Relaxed structures from a DFT study of gaseous MoClBr2; name: dibromochloromolybdenum

They can include metastable forms and fragments. An ion may have rearranged or come apart. Learned potentials proposed many of the starting structures.

The neutral form of MoClBr2 (2 Br, 1 Cl and 1 Mo atoms, quartet), relaxed in ωB97X-D3(BJ):
4
pbc="F F F"
Mo 0.008 -0.039 0.003
Cl 0.517 -2.211 0.123
Br -2.139 0.649 -0.742
Br 1.614 1.6 0.616

The cation of MoClBr2 (2 Br, 1 Cl and 1 Mo atoms, charge +1, triplet), relaxed in ωB97X-D3(BJ):
4
pbc="F F F"
Mo 0.089 -0.08 -0.003
Cl 0.41 -2.205 0.098
Br -1.988 0.652 -0.682
Br 1.488 1.634 0.587

The anion of MoClBr2 (2 Br, 1 Cl and 1 Mo atoms, charge -1, quintet), relaxed in ωB97X-D3(BJ):
4
pbc="F F F"
Mo -0.167 -0.21 -0.059
Cl 0.849 -2.352 0.252
Br -2.244 1.085 -0.721
Br 1.562 1.478 0.527
